Relaxed structures: F-43m TaRuSb(110) on C2/m BiSe2(100)

2 cells of TaRuSb(110) on 1 of BiSe2(100), with [1-10] along [010]; the film is strained by −1.2% and −4.1% in the plane and +2.8% along its normal. The learned potential PET-MAD placed the film on the substrate, for up to three pairs of terminations. DFT then relaxed up to 6 Å on each side of the interface, with the rest of the substrate held and the rest of the film rigid, and the same atoms of each slab alone.

The interface (16 Bi, 22 Ru, 22 Sb, 32 Se and 22 Ta atoms), relaxed in r2SCAN+rVV10:
114
Lattice="4.1622 0 0 0 12.1382 0 0 0 64" pbc="T T F"
Se 0.021 0.497 6.802
Bi 1.554 4.266 7.538
Se 2.446 6.601 8.01
Bi 2.107 12.075 8.591
Se 0.016 9.944 8.761
Se 3.591 4.073 9.411
Se 0.013 1.92 10.401
Se 0.012 8.915 10.911
Bi 2.103 6.903 11.291
Se 2.044 11.706 11.991
Bi 2.081 2.245 12.53
Se 0 5.174 12.681
Se 2.081 8.134 13.763
Bi 0 11.063 13.914
Se 0 1.593 14.485
Bi 0 6.488 15.073
Se 2.081 4.425 15.413
Se 2.081 11.265 16.067
Se 2.081 9.092 17.032
Se 2.081 3.793 17.686
Bi 0 1.731 18.026
Se 0 6.626 18.615
Bi 0 9.294 19.186
Se 2.081 0.084 19.336
Se 0 3.045 20.418
Bi 2.081 5.973 20.569
Se 2.081 8.642 21.14
Bi 2.081 1.398 21.728
Se 0 11.474 22.068
Se 0 6.176 22.722
Se 0 4.003 23.688
Se 0 10.842 24.342
Bi 2.081 8.78 24.681
Se 2.081 1.536 25.27
Bi 2.081 4.205 25.841
Se 0 7.133 25.992
Se 2.081 10.094 27.073
Bi 0 0.884 27.224
Se 4.161 3.561 27.784
Bi 0.001 8.424 28.358
Se 2.079 6.465 28.996
Se 2.079 1.144 29.318
Se 2.062 11.187 30.469
Se 2.064 6.869 31.349
Bi 4.142 0.227 32.107
Bi 4.142 4.935 32.11
Se 2.061 2.658 32.587
Se 4.142 9.526 33.019
Sb 2.06 6.979 34.694
Ta 2.06 9.725 34.695
Ru 4.141 11.459 34.733
Ta 2.06 3.919 34.763
Ru 4.141 5.344 34.797
Sb 2.06 0.779 34.856
Ru 2.059 2.349 36.933
Ta 4.141 6.919 36.939
Ta 4.141 0.841 36.956
Sb 4.141 3.94 36.985
Ru 2.059 8.463 36.967
Sb 4.141 10.024 36.968
Sb 2.059 0.925 39.193
Ta 2.059 3.88 39.19
Ru 4.14 5.396 39.195
Sb 2.059 6.986 39.18
Ta 2.059 9.953 39.188
Ru 4.14 11.482 39.178
Ta 4.14 0.853 41.412
Ru 2.06 2.371 41.409
Sb 4.141 3.954 41.408
Ta 4.14 6.922 41.412
Ru 2.06 8.44 41.409
Sb 4.141 10.023 41.408
Sb 2.06 0.919 43.639
Ta 2.059 3.888 43.644
Ru 4.141 5.406 43.641
Sb 2.06 6.988 43.639
Ta 2.059 9.957 43.644
Ru 4.141 11.475 43.641
Ta 4.14 0.853 45.875
Ru 2.06 2.371 45.872
Sb 4.141 3.954 45.871
Ta 4.14 6.922 45.875
Ru 2.06 8.44 45.872
Sb 4.141 10.023 45.871
Sb 2.06 0.919 48.102
Ta 2.059 3.888 48.107
Ru 4.141 5.406 48.103
Sb 2.06 6.988 48.102
Ta 2.059 9.957 48.107
Ru 4.141 11.475 48.103
Ta 4.14 0.853 50.338
Ru 2.06 2.371 50.335
Sb 4.141 3.954 50.334
Ta 4.14 6.922 50.338
Ru 2.06 8.44 50.335
Sb 4.141 10.023 50.334
Ta 2.059 3.892 52.532
Ru 4.139 5.407 52.536
Ta 2.059 9.961 52.532
Ru 4.139 11.476 52.536
Sb 2.059 0.922 52.578
Sb 2.059 6.991 52.578
Sb 4.138 3.946 54.719
Sb 4.138 10.015 54.719
Ta 4.14 0.857 54.847
Ru 2.058 2.404 54.774
Ta 4.14 6.926 54.847
Ru 2.058 8.473 54.774
Ta 2.056 3.887 56.886
Ru 4.139 5.378 56.874
Ta 2.056 9.956 56.886
Ru 4.139 11.447 56.874
Sb 2.054 1.019 57.2
Sb 2.054 7.088 57.2

The strained slab of F-43m TaRuSb(110) alone (22 Ru, 22 Sb and 22 Ta atoms), relaxed in r2SCAN+rVV10:
66
Lattice="4.1622 0 0 0 12.1382 0 0 0 35.84" pbc="T T F"
Sb 2.055 0.999 6.538
Sb 2.055 7.068 6.538
Ta 2.055 3.821 6.943
Ru 4.136 5.316 6.911
Ta 2.055 9.89 6.943
Ru 4.137 11.384 6.911
Ta 4.136 0.728 8.948
Ta 4.136 6.797 8.948
Ru 2.055 2.298 8.999
Ru 2.055 8.367 8.999
Sb 4.136 3.84 9.061
Sb 4.136 9.909 9.061
Sb 2.055 0.822 11.22
Ta 2.056 3.784 11.249
Ru 4.136 5.307 11.243
Sb 2.055 6.891 11.22
Ta 2.056 9.853 11.249
Ru 4.136 11.376 11.243
Ta 4.136 0.755 13.461
Ru 2.056 2.273 13.458
Sb 4.137 3.855 13.457
Ta 4.136 6.824 13.461
Ru 2.056 8.342 13.458
Sb 4.137 9.925 13.457
Sb 2.056 0.821 15.688
Ta 2.055 3.789 15.693
Ru 4.137 5.308 15.69
Sb 2.056 6.89 15.688
Ta 2.055 9.858 15.693
Ru 4.137 11.377 15.69
Ta 4.136 0.755 17.924
Ru 2.056 2.273 17.921
Sb 4.137 3.855 17.92
Ta 4.136 6.824 17.924
Ru 2.056 8.342 17.921
Sb 4.137 9.925 17.92
Sb 2.056 0.821 20.151
Ta 2.055 3.789 20.155
Ru 4.137 5.308 20.152
Sb 2.056 6.89 20.151
Ta 2.055 9.858 20.155
Ru 4.137 11.377 20.152
Ta 4.136 0.755 22.387
Ru 2.056 2.273 22.384
Sb 4.137 3.855 22.383
Ta 4.136 6.824 22.387
Ru 2.056 8.342 22.384
Sb 4.137 9.925 22.383
Sb 2.055 0.824 24.626
Ta 2.055 3.793 24.581
Ru 4.136 5.308 24.585
Sb 2.055 6.893 24.626
Ta 2.055 9.863 24.581
Ru 4.136 11.377 24.585
Ru 2.055 2.305 26.823
Sb 4.135 3.847 26.768
Ru 2.055 8.375 26.823
Sb 4.135 9.916 26.768
Ta 4.136 0.758 26.896
Ta 4.136 6.827 26.896
Ta 2.053 3.788 28.934
Ru 4.136 5.279 28.923
Ta 2.053 9.857 28.934
Ru 4.136 11.348 28.923
Sb 2.051 0.921 29.249
Sb 2.051 6.99 29.249
